Relaxed crystal structures

CaHfSiO5 (C2/c), relaxed in r2SCAN:
{"group": "C2/c", "cell": {"a": 6.736, "b": 8.898, "c": 7.368, "beta": 113.5}, "sites": [["Ca", "4e", 0, 0.1657, 0.25], ["Hf", "4b", 0, 0.5, 0], ["Si", "4e", 0, 0.8204, 0.25], ["O", "4e", 0, 0.413, 0.25], ["O", "8f", 0.1755, 0.0655, 0.9071], ["O", "8f", 0.3936, 0.2139, 0.3697]]}

CaAlSiO4F (C2/c), relaxed in r2SCAN:
{"group": "C2/c", "cell": {"a": 6.443, "b": 8.499, "c": 6.918, "beta": 114.82}, "sites": [["Ca", "4e", 0, 0.1643, 0.25], ["Al", "4b", 0, 0.5, 0], ["Si", "4e", 0, 0.8145, 0.25], ["F", "4e", 0, 0.4323, 0.25], ["O", "8f", 0.1959, 0.0654, 0.9077], ["O", "8f", 0.4019, 0.2053, 0.3888]]}
